Relaxed surfaces of ScOAlC (R-3m)

Miller indices refer to the conventional cell with roughly a = 3.3 Å, c = 30.1 Å. A slab's termination, or an adsorbate's site, needn't be the most stable one. Unless it was free, the lattice is the bulk crystal's, which may come from another functional.

A (01-12) slab (8 Al, 8 C, 8 O and 8 Sc atoms), relaxed in r2SCAN:
32
Lattice="3.2696 0 0 0 10.2025 0 0 0 26.1525" pbc="T T F"
Al 0 7.127 7.795
O 0 8.906 7.878
C 1.635 6.241 8.238
Sc 0 4.483 8.923
Sc 1.635 9.59 8.934
C 1.635 3.057 9.571
O 0 0.302 10.008
Al 0 2.106 10.305
Al 1.635 6.535 10.267
O 1.635 8.371 10.607
C 0 5.639 10.993
Sc 1.635 4.012 11.68
Sc 0 9.276 11.718
C 0 2.413 12.347
O 1.635 9.966 12.857
Al 0 6.009 12.981
Al 1.635 1.574 13.172
O 0 7.82 13.296
C 1.635 5.17 13.805
Sc 1.635 8.51 14.434
Sc 0 3.571 14.473
C 1.635 1.944 15.159
O 0 9.414 15.546
Al 1.635 5.477 15.847
Al 0 1.048 15.885
O 1.635 7.281 16.144
C 0 4.526 16.582
Sc 1.635 3.1 17.229
Sc 0 8.195 17.219
C 0 1.342 17.914
O 1.635 8.88 18.274
Al 1.635 0.456 18.357

A (01-15) slab (20 Al, 20 C, 20 O and 20 Sc atoms), relaxed in r2SCAN:
80
Lattice="6.5392 0 0 1.6348 11.0815 0 0 0 27.7098" pbc="T T F"
Sc 6.539 1.226 7.808
Al 1.632 7.518 8.29
Al 4.907 7.515 8.298
C 3.268 6.514 8.461
C 6.54 6.51 8.466
O 1.54 0.549 8.784
O 4.999 0.548 8.784
Sc 1.661 4.773 8.754
Sc 4.877 4.772 8.755
O 1.635 9.192 8.778
O 4.904 9.168 8.835
C 6.539 3.04 8.901
C 3.27 3.292 9.084
Al 1.765 2.129 9.617
Al 4.774 2.128 9.618
Sc 3.273 9.894 9.865
Sc 6.535 9.893 9.867
Al 3.267 6.459 10.535
Al 6.541 6.461 10.539
C 1.626 5.404 11.034
C 4.913 5.409 11.034
O 3.264 8.119 11.293
O 6.545 8.128 11.291
O 1.636 10.37 11.265
O 4.903 10.383 11.272
Sc 3.269 3.743 11.372
Sc 6.54 3.681 11.354
C 1.634 2.011 11.59
C 4.905 2.01 11.59
Al 3.269 0.924 12.093
Al 6.54 0.912 12.077
Sc 1.634 8.7 12.545
Sc 4.905 8.675 12.533
Al 1.627 5.317 13.079
Al 4.912 5.314 13.079
C 6.54 4.246 13.601
C 3.269 4.278 13.623
Sc 1.635 2.526 13.855
Sc 4.904 2.526 13.855
O 1.625 6.964 13.85
O 4.914 6.959 13.85
O 3.28 9.169 13.859
O 6.529 9.174 13.86
C 3.269 0.806 14.108
C 6.54 0.774 14.087
Al 3.277 10.816 14.631
Al 6.532 10.82 14.631
Sc 3.271 7.434 15.164
Sc 6.538 7.458 15.177
Al 3.269 4.14 15.633
Al 6.54 4.128 15.617
C 1.635 3.041 16.12
C 4.904 3.042 16.119
Sc 6.54 1.309 16.338
Sc 3.269 1.371 16.356
O 3.268 5.764 16.445
O 6.541 5.751 16.438
O 1.641 8.014 16.417
O 4.898 8.005 16.419
C 3.279 10.73 16.676
C 6.531 10.724 16.675
Al 1.637 9.675 17.174
Al 4.902 9.672 17.171
Sc 1.631 6.239 17.845
Sc 4.908 6.24 17.843
Al 1.504 2.923 18.093
Al 5.035 2.924 18.092
C 6.539 1.76 18.626
C 3.27 2.012 18.809
O 1.729 4.503 18.926
O 4.81 4.504 18.926
O 3.27 6.941 18.932
O 6.54 6.965 18.874
Sc 1.608 0.279 18.955
Sc 4.931 0.28 18.955
C 1.636 9.619 19.249
C 4.903 9.624 19.244
Al 3.273 8.615 19.42
Al 6.537 8.618 19.411
Sc 3.27 3.826 19.902

A (0 1 -1 11) slab (24 Al, 24 C, 24 O and 24 Sc atoms), relaxed in r2SCAN:
96
Lattice="6.5392 0 0 1.6348 14.4334 0 0 0 26.7019" pbc="T T F"
Sc 1.637 14.381 7.884
O 1.635 12.464 7.997
C 1.639 4.523 8.097
C 4.9 4.522 8.095
Al 6.54 3.422 8.237
O 4.905 11.824 8.181
Al 3.269 3.404 8.274
Sc 3.269 6.107 8.372
Sc 6.54 6.109 8.381
C 4.905 7.845 8.796
C 1.634 7.851 8.776
Al 3.275 8.849 8.94
Al 6.534 8.852 8.939
O 3.25 14.362 8.934
O 6.557 14.365 8.924
Sc 3.359 12.299 9.209
Sc 6.449 12.303 9.209
C 6.539 2.365 9.91
C 3.269 2.46 10.013
O 3.241 10.243 10.032
O 6.568 10.245 10.031
Al 1.679 1.236 10.146
Al 4.859 1.233 10.144
Sc 1.641 4.143 10.461
Sc 4.898 4.136 10.457
C 3.268 5.828 10.75
C 6.541 5.825 10.748
Al 1.635 7.004 10.656
Al 4.904 6.995 10.657
O 1.637 12.369 10.816
O 4.902 12.379 10.827
Sc 4.904 10.406 11.387
Sc 1.635 10.459 11.413
C 1.637 0.449 12.019
C 4.902 0.442 12.009
O 1.633 8.277 11.975
O 4.906 8.279 11.969
Al 1.637 13.662 12.074
Al 4.902 13.67 12.096
Sc 3.269 2.1 12.395
Sc 6.539 2.078 12.386
Al 3.273 4.988 12.619
Al 6.536 4.988 12.62
C 4.908 3.813 12.739
C 1.632 3.823 12.753
O 3.286 10.37 12.789
O 6.523 10.374 12.789
Sc 3.266 8.322 13.35
Sc 6.543 8.324 13.352
O 3.286 6.272 13.913
O 6.523 6.276 13.913
C 1.638 12.823 13.949
C 4.9 12.833 13.963
Al 3.273 11.658 14.082
Al 6.535 11.657 14.083
Sc 1.635 0.134 14.316
Sc 4.905 0.112 14.307
Al 1.633 2.984 14.628
Al 4.907 2.976 14.606
C 3.272 1.771 14.693
C 6.537 1.763 14.683
O 1.636 8.369 14.727
O 4.903 8.367 14.733
Sc 1.634 6.187 15.289
Sc 4.905 6.239 15.315
O 1.632 4.277 15.886
O 4.907 4.266 15.875
Al 1.635 9.641 16.046
Al 4.904 9.651 16.045
C 3.268 10.821 15.954
C 6.541 10.818 15.952
Sc 1.628 12.503 16.241
Sc 4.91 12.51 16.245
Al 3.315 0.98 16.558
Al 6.495 0.976 16.556
O 3.241 6.401 16.67
O 6.568 6.403 16.67
C 6.54 14.186 16.689
C 3.27 14.28 16.792
Sc 3.359 4.343 17.493
Sc 6.45 4.346 17.493
O 3.252 2.281 17.778
O 6.558 2.283 17.768
Al 3.275 7.794 17.763
Al 6.534 7.796 17.762
C 1.635 8.795 17.926
C 4.904 8.801 17.905
Sc 3.269 10.537 18.321
Sc 6.54 10.539 18.33
Al 6.54 13.242 18.428
O 4.904 4.822 18.521
Al 3.269 13.224 18.465
C 1.63 12.123 18.605
C 4.909 12.124 18.607
O 1.634 4.181 18.705
Sc 1.633 2.265 18.818
